Relaxed crystal structures

Ho2Rh3Ga (R-3m), relaxed in r2SCAN:
{"group": "R-3m", "cell": {"a": 5.568, "c": 11.727}, "sites": [["Ho", "6c", 0, 0, 0.3692], ["Rh", "9d", 0.5, 0, 0.5], ["Ga", "3a", 0, 0, 0]]}

Ho2Rh3Ga (P-3m1), relaxed in r2SCAN:
{"group": "P-3m1", "cell": {"a": 4.618, "c": 11.25}, "sites": [["Ho", "1a", 0, 0, 0], ["Ho", "1b", 0, 0, 0.5], ["Ho", "2d", "1/3", "2/3", 0.1838], ["Rh", "2c", 0, 0, 0.257], ["Rh", "2d", "1/3", "2/3", 0.4244], ["Rh", "2d", "1/3", "2/3", 0.9079], ["Ga", "2d", "1/3", "2/3", 0.6622]]}

Sc2Rh3In (R-3m), relaxed in r2SCAN:
{"group": "R-3m", "cell": {"a": 5.457, "c": 12.254}, "sites": [["Sc", "6c", 0, 0, 0.3719], ["Rh", "9d", 0.5, 0, 0.5], ["In", "3a", 0, 0, 0]]}

Sc2Rh3Ga (P-3m1), relaxed in r2SCAN:
{"group": "P-3m1", "cell": {"a": 4.434, "c": 10.833}, "sites": [["Sc", "1a", 0, 0, 0], ["Sc", "1b", 0, 0, 0.5], ["Sc", "2d", "1/3", "2/3", 0.1781], ["Rh", "2c", 0, 0, 0.254], ["Rh", "2d", "1/3", "2/3", 0.4204], ["Rh", "2d", "1/3", "2/3", 0.9133], ["Ga", "2d", "1/3", "2/3", 0.6648]]}

Sc2Rh3Ga (R-3m), relaxed in r2SCAN:
{"group": "R-3m", "cell": {"a": 5.426, "c": 11.461}, "sites": [["Sc", "6c", 0, 0, 0.3693], ["Rh", "9d", 0.5, 0, 0.5], ["Ga", "3a", 0, 0, 0]]}

Ho2Rh3In (R-3m), relaxed in r2SCAN:
{"group": "R-3m", "cell": {"a": 5.635, "c": 12.331}, "sites": [["Ho", "6c", 0, 0, 0.3701], ["Rh", "9d", 0.5, 0, 0.5], ["In", "3a", 0, 0, 0]]}

Ho2Rh3In (P-3m1), relaxed in r2SCAN:
{"group": "P-3m1", "cell": {"a": 4.7, "c": 11.468}, "sites": [["Ho", "1a", 0, 0, 0], ["Ho", "1b", 0, 0, 0.5], ["Ho", "2d", "1/3", "2/3", 0.1779], ["Rh", "2c", 0, 0, 0.2513], ["Rh", "2d", "1/3", "2/3", 0.4206], ["Rh", "2d", "1/3", "2/3", 0.9151], ["In", "2d", "1/3", "2/3", 0.6652]]}

HoRh (Pm-3m), relaxed in r2SCAN:
{"group": "Pm-3m", "cell": {"a": 3.386}, "sites": [["Ho", "1a", 0, 0, 0], ["Rh", "1b", 0.5, 0.5, 0.5]]}
